Relaxed structures from a DFT study of these cases:
- interstitial F in Ni3Si (Pm-3m)
- a neutral Ni vacancy in Ni3Si (Pm-3m)
- F trapped at a vacancy of Ni in Ni3Si (Pm-3m)
- a neutral Si vacancy in Ni3Si (Pm-3m)
- F trapped at a vacancy of Si in Ni3Si (Pm-3m)
- F migration by the interstitial mechanism in Ni3Si (Pm-3m)

They can include metastable forms, forms that only their symmetry keeps from distorting, and reference structures, such as a clean host or a free molecule. Many lattices were held, and may come from another functional. Learned potentials proposed many of the starting structures, and made any amorphous part.

A supercell (1 F, 81 Ni and 27 Si atoms), relaxed in r2SCAN:
109
Lattice="10.3966 0 0 0 10.3966 0 0 0 10.3966" pbc="T T T"
Si 10.386 6.922 0.001
Si 6.923 10.387 0.001
Ni 10.28 1.98 1.49
Ni 1.975 10.278 1.477
Ni 8.661 0.008 1.727
Ni 3.504 1.758 1.708
Ni 1.761 3.506 1.708
Ni 5.22 3.478 1.731
Ni 8.551 3.498 1.737
Ni 3.479 5.221 1.731
Ni 6.923 5.227 1.728
Ni 10.381 5.17 1.734
Ni 5.227 6.924 1.727
Ni 8.666 6.927 1.718
Ni 3.498 8.553 1.737
Ni 0.007 8.66 1.727
Ni 6.928 8.667 1.718
Ni 5.17 10.381 1.734
Ni 6.902 1.704 1.762
Ni 1.705 6.901 1.764
F 0.77 0.763 2.692
Si 6.92 0.002 3.464
Ni 5.17 1.731 3.483
Ni 8.661 1.736 3.459
Si 3.541 3.54 3.463
Si 6.922 3.464 3.475
Si 10.382 3.485 3.481
Ni 1.731 5.171 3.484
Ni 5.212 5.213 3.469
Ni 8.659 5.21 3.468
Si 0.002 6.92 3.464
Si 3.464 6.923 3.475
Si 6.92 6.92 3.468
Ni 8.613 8.613 3.47
Ni 1.737 8.661 3.458
Ni 5.21 8.659 3.468
Si 3.485 10.381 3.479
Ni 1.975 1.977 3.582
Si 10.181 10.187 3.685
Ni 1.738 0.008 5.201
Ni 0.007 1.735 5.202
Ni 6.928 1.75 5.197
Ni 5.202 3.473 5.203
Ni 8.668 3.473 5.196
Ni 3.473 5.203 5.203
Ni 6.931 5.197 5.204
Ni 10.395 5.212 5.203
Ni 1.749 6.928 5.197
Ni 5.197 6.931 5.204
Ni 8.651 6.918 5.208
Ni 3.474 8.667 5.196
Ni 6.918 8.65 5.208
Ni 5.212 10.394 5.204
Ni 3.498 1.727 5.309
Ni 1.727 3.498 5.31
Ni 10.393 8.612 5.253
Ni 8.609 10.393 5.256
Si 0.002 0.002 6.944
Ni 5.227 1.738 6.937
Ni 8.668 1.751 6.934
Si 3.479 3.479 6.944
Si 6.932 3.47 6.93
Si 10.386 3.465 6.94
Ni 1.737 5.227 6.937
Ni 5.201 5.201 6.933
Ni 8.658 5.198 6.93
Si 3.47 6.932 6.93
Si 6.928 6.928 6.935
Si 10.393 6.919 6.942
Ni 8.649 8.649 6.944
Ni 1.75 8.669 6.934
Ni 5.198 8.658 6.93
Si 3.465 10.387 6.94
Si 6.918 10.393 6.943
Ni 1.704 1.703 6.961
Ni 3.479 1.734 8.639
Ni 6.923 1.737 8.633
Ni 1.734 3.48 8.637
Ni 10.393 5.212 8.648
Ni 1.737 6.922 8.63
Ni 10.394 8.659 8.649
Ni 5.213 10.393 8.648
Ni 8.658 10.394 8.648
Ni 10.38 1.731 8.693
Ni 5.198 3.471 8.666
Ni 8.659 3.473 8.66
Ni 3.471 5.198 8.665
Ni 6.928 5.201 8.662
Ni 5.201 6.928 8.662
Ni 8.658 6.931 8.668
Ni 3.473 8.658 8.659
Ni 6.931 8.658 8.667
Ni 1.731 10.38 8.696
Si 3.544 0.003 10.319
Si 0.004 3.541 10.32
Ni 5.221 1.733 10.384
Ni 8.552 1.726 10.363
Ni 1.761 1.765 10.356
Si 3.467 3.467 10.395
Si 6.918 3.478 10.383
Ni 1.733 5.222 10.384
Ni 5.198 5.198 10.392
Ni 8.66 5.203 10.391
Si 3.478 6.917 10.383
Si 6.932 6.932 10.393
Ni 1.727 8.546 10.361
Ni 5.203 8.66 10.391
Ni 8.667 8.668 10.39
Si 10.38 10.382 10.375

A supercell (1 F, 80 Ni and 27 Si atoms), relaxed in r2SCAN:
108
Lattice="10.3966 0 0 0 10.3966 0 0 0 10.3966" pbc="T T T"
Si 3.463 -0.001 0.005
Ni 5.199 1.738 -0.001
Ni 1.723 8.66 0
F 1.084 2.378 0.29
Ni 3.491 1.714 1.703
Ni 6.928 1.748 1.719
Ni 5.191 3.476 1.737
Ni 8.69 3.454 1.709
Ni 0.009 5.166 1.709
Ni 3.485 5.249 1.726
Ni 6.933 5.192 1.749
Ni 1.714 6.93 1.72
Ni 5.208 6.935 1.736
Ni 6.924 8.649 1.736
Ni 3.468 8.652 1.729
Ni 10.385 8.671 1.736
Ni 1.748 10.371 1.703
Ni 5.207 10.391 1.729
Ni 8.611 10.375 1.725
Ni 10.359 1.603 1.834
Ni 1.864 3.5 1.831
Ni 8.672 6.926 1.751
Si 3.459 0.002 3.451
Ni 1.758 1.708 3.472
Ni 5.211 1.73 3.463
Ni 8.637 1.73 3.472
Si 0.013 3.449 3.451
Si 3.487 3.458 3.489
Si 6.935 3.466 3.463
Ni 1.73 5.219 3.472
Ni 5.196 5.198 3.47
Ni 8.678 5.183 3.462
Si 3.467 6.936 3.471
Si 6.933 6.928 3.466
Si 10.394 6.924 3.463
Ni 1.731 8.647 3.463
Ni 5.192 8.668 3.468
Ni 8.663 8.665 3.47
Si 0.005 10.373 3.489
Si 6.923 10.392 3.47
Ni 5.192 0.001 5.199
Ni 0.003 1.728 5.2
Ni 3.474 1.727 5.2
Ni 6.923 1.727 5.195
Ni 1.733 3.459 5.2
Ni 5.203 3.461 5.2
Ni 8.669 3.459 5.194
Ni 0.003 5.19 5.194
Ni 3.465 5.195 5.196
Ni 6.934 5.197 5.192
Ni 1.733 6.934 5.196
Ni 5.198 6.932 5.197
Ni 8.664 6.925 5.192
Ni 0.002 8.657 5.2
Ni 3.461 8.668 5.199
Ni 6.927 8.663 5.197
Ni 1.735 10.387 5.199
Ni 8.666 10.395 5.197
Si 0.005 0 6.926
Ni 1.757 1.708 6.94
Ni 5.191 1.73 6.939
Ni 8.631 1.727 6.918
Si 0.009 3.454 6.93
Si 3.465 3.458 6.925
Si 6.93 3.464 6.918
Ni 1.735 5.226 6.917
Ni 5.194 5.199 6.92
Ni 8.668 5.192 6.917
Si -0.001 6.93 6.918
Si 3.463 6.941 6.924
Si 6.927 6.933 6.923
Ni 1.731 8.67 6.939
Ni 5.189 8.672 6.928
Ni 8.661 8.666 6.92
Si 6.92 10.395 6.924
Si 3.453 0.01 6.953
Ni 10.379 1.7 8.595
Ni 1.77 3.483 8.597
Ni 6.924 5.202 8.638
Ni 8.658 6.934 8.637
Ni 1.717 0.017 8.736
Ni 5.187 0.004 8.667
Ni 3.446 1.742 8.736
Ni 6.925 1.73 8.665
Ni 5.202 3.469 8.65
Ni 8.651 3.469 8.65
Ni 3.477 5.218 8.654
Ni 10.392 5.206 8.651
Ni 1.732 6.933 8.664
Ni 5.195 6.939 8.654
Ni 3.458 8.674 8.667
Ni 6.921 8.666 8.653
Ni 10.39 8.656 8.651
Ni 8.643 10.385 8.655
Si 10.25 3.609 10.325
Si 6.922 0.001 10.39
Ni 8.681 1.722 10.389
Si 3.545 3.534 10.378
Si 6.93 3.462 10.393
Ni 1.741 5.181 10.389
Ni 5.225 5.213 10.391
Ni 8.611 5.25 10.388
Si 0.002 6.929 10.393
Si 3.462 6.938 10.389
Si 6.913 6.945 10.391
Ni 8.645 8.632 10.391
Ni 5.194 8.666 10.393
Si 10.325 10.314 10.378

A supercell (1 F, 80 Ni and 27 Si atoms), relaxed in r2SCAN:
108
Lattice="10.3966 0 0 0 10.3966 0 0 0 10.3966" pbc="T T T"
Si 6.93 0.005 0.002
Ni 5.171 1.732 0
Ni 8.69 1.732 0.001
Si 6.93 3.458 0.002
Ni 1.732 5.17 0
Ni 5.225 5.225 0.008
Ni 8.634 5.225 0.008
Si 0.006 6.93 0.002
Si 3.458 6.929 0.002
Si 6.931 6.93 0.006
Ni 5.225 8.633 0.008
Ni 8.634 8.634 0.008
Ni 1.733 8.689 0.001
Si 3.564 3.564 0.054
Si 10.296 3.563 0.055
Si 3.564 10.296 0.054
Si 10.298 10.297 0.054
Ni 1.73 0.003 1.687
Ni 0.004 1.73 1.687
Ni 3.458 1.73 1.686
Ni 6.929 1.732 1.72
Ni 1.73 3.458 1.686
Ni 10.39 5.213 1.749
Ni 1.732 6.929 1.72
Ni 10.39 8.645 1.749
Ni 5.213 10.389 1.749
Ni 8.646 10.389 1.749
Ni 5.213 3.471 1.751
Ni 8.646 3.471 1.751
Ni 3.472 5.212 1.751
Ni 6.929 5.2 1.754
Ni 5.201 6.929 1.754
Ni 8.66 6.929 1.754
Ni 3.472 8.645 1.75
Ni 6.929 8.66 1.754
Si 0.009 0.008 3.447
Si 3.455 0.008 3.447
Ni 1.731 1.731 3.429
Si 0.009 3.454 3.447
Si 3.454 3.454 3.448
Si 6.931 0.001 3.482
Ni 5.207 1.731 3.463
Ni 8.652 1.731 3.463
Si 6.93 3.463 3.483
Ni 1.731 5.207 3.463
Ni 5.196 5.195 3.479
Ni 8.666 5.195 3.479
Si 0.001 6.93 3.482
Si 3.463 6.93 3.483
Si 6.931 6.931 3.476
Ni 1.731 8.651 3.463
Ni 5.196 8.666 3.479
Ni 8.666 8.666 3.478
Ni 5.195 0.003 5.197
Ni 8.667 0.003 5.198
Ni 3.467 1.731 5.18
Ni 6.93 1.731 5.218
Ni 10.394 1.731 5.179
Ni 1.732 3.467 5.181
Ni 5.196 3.461 5.197
Ni 8.666 3.461 5.198
Ni 0.004 5.195 5.197
Ni 3.461 5.195 5.198
Ni 6.931 5.197 5.204
Ni 1.731 6.93 5.218
Ni 5.198 6.93 5.204
Ni 8.665 6.93 5.204
Ni 0.004 8.666 5.198
Ni 3.461 8.666 5.198
Ni 6.931 8.664 5.204
Ni 1.732 10.393 5.179
Ni 1.732 1.73 6.883
Ni 5.195 1.731 6.938
Ni 8.668 1.731 6.939
Si 3.468 3.467 6.915
Si 6.931 3.467 6.93
Si 10.394 3.467 6.916
Ni 1.732 5.195 6.938
Ni 5.192 5.192 6.926
Ni 8.67 5.192 6.927
Si 3.467 6.931 6.93
Si 6.931 6.931 6.929
Si 10.394 6.931 6.931
Ni 1.732 8.667 6.938
Ni 5.193 8.67 6.927
Ni 8.67 8.67 6.928
Si 3.468 10.393 6.915
Si 6.931 10.394 6.931
Si 10.394 10.393 6.916
Ni 3.489 1.731 8.632
Ni 10.374 1.73 8.634
Ni 1.733 3.488 8.631
Ni 1.732 10.372 8.634
Ni 6.931 1.732 8.677
Ni 5.202 3.473 8.668
Ni 8.659 3.473 8.668
Ni 3.473 5.202 8.668
Ni 6.93 5.2 8.652
Ni 10.389 5.202 8.67
Ni 1.732 6.93 8.677
Ni 5.2 6.929 8.652
Ni 8.662 6.93 8.653
Ni 3.473 8.658 8.668
Ni 6.93 8.662 8.653
Ni 10.389 8.659 8.67
Ni 5.203 10.388 8.67
Ni 8.659 10.389 8.67
F 1.735 1.737 9.794
